Relaxed point defects in HfC (Fm-3m)

Each is one defect in a periodic cell, named by the atoms that it adds and removes. Nearby atoms may have rearranged, and its site needn't be the most stable one. Unless it was free, the lattice is the bulk crystal's, which may come from another functional.

Mn in place of one Hf atom (C27Hf26Mn, net moment 2.8 μB), relaxed in r2SCAN:
54
Lattice="6.9609 0 -6.9609 -6.9609 -6.9609 0 0 6.9609 -6.9609" pbc="T T T"
Hf -2.302 0.003 -11.613
C 0.005 0.003 -11.642
Hf 0.005 2.309 -11.613
C 2.321 2.318 -11.604
C 4.65 4.648 -11.605
Hf -2.315 -2.317 -9.279
C 0.005 -2.317 -9.279
Hf 2.324 -2.317 -9.279
Hf -4.65 0.003 -9.266
C -2.315 0.003 -9.279
Hf 0.005 0.003 -9.287
C 2.324 0.003 -9.279
Hf -2.315 2.322 -9.279
C 0.005 2.322 -9.279
Hf 2.324 2.322 -9.279
C 4.65 2.318 -9.275
C 2.32 4.648 -9.275
Hf 0.005 4.657 -9.266
Hf -2.302 -4.651 -6.959
C 0.005 -4.68 -6.959
Hf -4.65 -2.304 -6.959
C -2.315 -2.317 -6.959
Hf 0.005 -2.326 -6.959
C 2.324 -2.317 -6.959
Mn -6.957 0.003 -6.959
C -4.678 0.003 -6.959
Hf -2.324 0.003 -6.959
C 0.004 0.002 -6.959
Hf 2.333 0.003 -6.959
C 4.687 0.003 -6.959
Hf -4.65 2.309 -6.959
C -2.315 2.322 -6.959
Hf 0.005 2.331 -6.959
C 2.324 2.322 -6.959
Hf -2.302 4.657 -6.959
C 0.005 4.685 -6.959
Hf -6.956 -2.304 -4.652
Hf -4.65 0.003 -4.652
Hf -4.637 -4.639 -4.64
C -2.311 -4.643 -4.644
C -4.64 -2.313 -4.643
Hf -2.315 -2.317 -4.64
C 0.005 -2.317 -4.64
Hf 2.324 -2.317 -4.64
C -2.315 0.003 -4.64
Hf 0.005 0.003 -4.631
C 2.324 0.003 -4.64
Hf -2.315 2.322 -4.64
C 0.005 2.322 -4.64
Hf -6.956 -4.651 -2.305
C -4.64 -4.642 -2.314
C -2.311 -2.313 -2.314
Hf -2.302 0.003 -2.305
C 0.005 0.003 -2.277
